Relaxed structures from a DFT study of the recoil ejection of Cl from the surface of initially bare Si(100), with buckled dimers (p(2×2)), then modified (added Cl: 13.5 per nm²)

They can include metastable forms, forms that only their symmetry keeps from distorting, and reference structures, such as a clean host or a free molecule. Many lattices were held, and may come from another functional. Learned potentials proposed many of the starting structures, and made any amorphous part.

A slab (16 Cl, 16 H and 56 Si atoms), relaxed in r2SCAN with the first 32 atoms held:
88
Lattice="10.8715 0 0 0 10.8715 0 0 0 28.7" pbc="T T F"
H 0.814 0.797 2.007
H 6.227 0.815 2
H 1.92 1.904 2.007
H 7.338 1.927 2
H 3.515 3.532 2.007
H 8.969 3.509 2
H 4.622 4.638 2.007
H 10.08 4.62 2
H 6.25 6.233 2.007
H 0.791 6.251 2
H 7.356 7.339 2.007
H 1.903 7.362 2
H 3.533 8.945 2
H 8.951 8.968 2.007
H 4.644 10.056 2
H 10.057 10.074 2.007
Si 0 0 2.928
Si 5.436 0 2.928
Si 2.718 2.718 2.928
Si 8.154 2.718 2.928
Si 0 5.436 2.928
Si 5.436 5.436 2.928
Si 2.718 8.154 2.928
Si 8.154 8.154 2.928
Si 4.077 1.359 4.287
Si 9.513 1.359 4.287
Si 1.359 4.077 4.287
Si 6.795 4.077 4.287
Si 4.077 6.795 4.287
Si 9.513 6.795 4.287
Si 1.359 9.513 4.287
Si 6.795 9.513 4.287
Si 2.704 0.014 5.624
Si 10.83 2.761 5.598
Si 5.423 8.166 5.568
Si 8.154 0.011 5.691
Si 5.468 2.695 5.653
Si 2.707 5.435 5.692
Si 8.167 5.422 5.667
Si 0.023 8.121 5.653
Si 1.306 1.413 6.897
Si 6.758 6.832 6.906
Si 4.09 9.499 6.924
Si 4.109 4.044 6.994
Si 9.547 9.481 6.994
Si 6.818 1.399 7.114
Si 9.534 4.055 7.074
Si 1.318 6.771 7.115
Si 0.039 0.021 8.285
Si 2.698 2.68 8.286
Si 5.472 5.446 8.279
Si 8.144 8.118 8.28
Si 2.764 8.177 8.346
Si 5.412 10.826 8.345
Si 8.227 2.73 8.549
Si 10.859 5.363 8.549
Si 3.562 0.855 9.465
Si 1.863 10.028 9.466
Si 7.237 4.643 9.602
Si 8.946 6.352 9.603
Si 4.133 6.793 9.634
Si 6.797 9.457 9.633
Si 9.641 1.253 9.822
Si 1.466 3.95 9.822
Si 5.76 7.831 10.945
Si 2.824 5.454 11.028
Si 8.137 10.765 11.027
Si 0.169 2.551 11.233
Cl 3.771 1.407 11.44
Si 7.436 6.153 11.428
Cl 1.31 9.822 11.441
Cl 9.65 3.938 11.938
Cl 7.009 1.226 12.101
Cl 1.492 6.584 12.098
Cl 4.18 4.636 12.345
Cl 8.954 9.405 12.34
Cl 4.809 8.786 12.505
Si 0.815 1.909 13.483
Si 7.708 5.877 13.787
Cl 9.865 1.347 14.255
Cl 1.354 3.735 14.26
Cl 7.24 3.983 14.367
Cl 9.6 6.351 14.369
Cl 1.887 9.399 14.647
Cl 4.21 0.904 14.653
Si 2.221 0.525 14.811
Cl 6.466 7.113 14.815
Cl 1.654 1.072 16.693
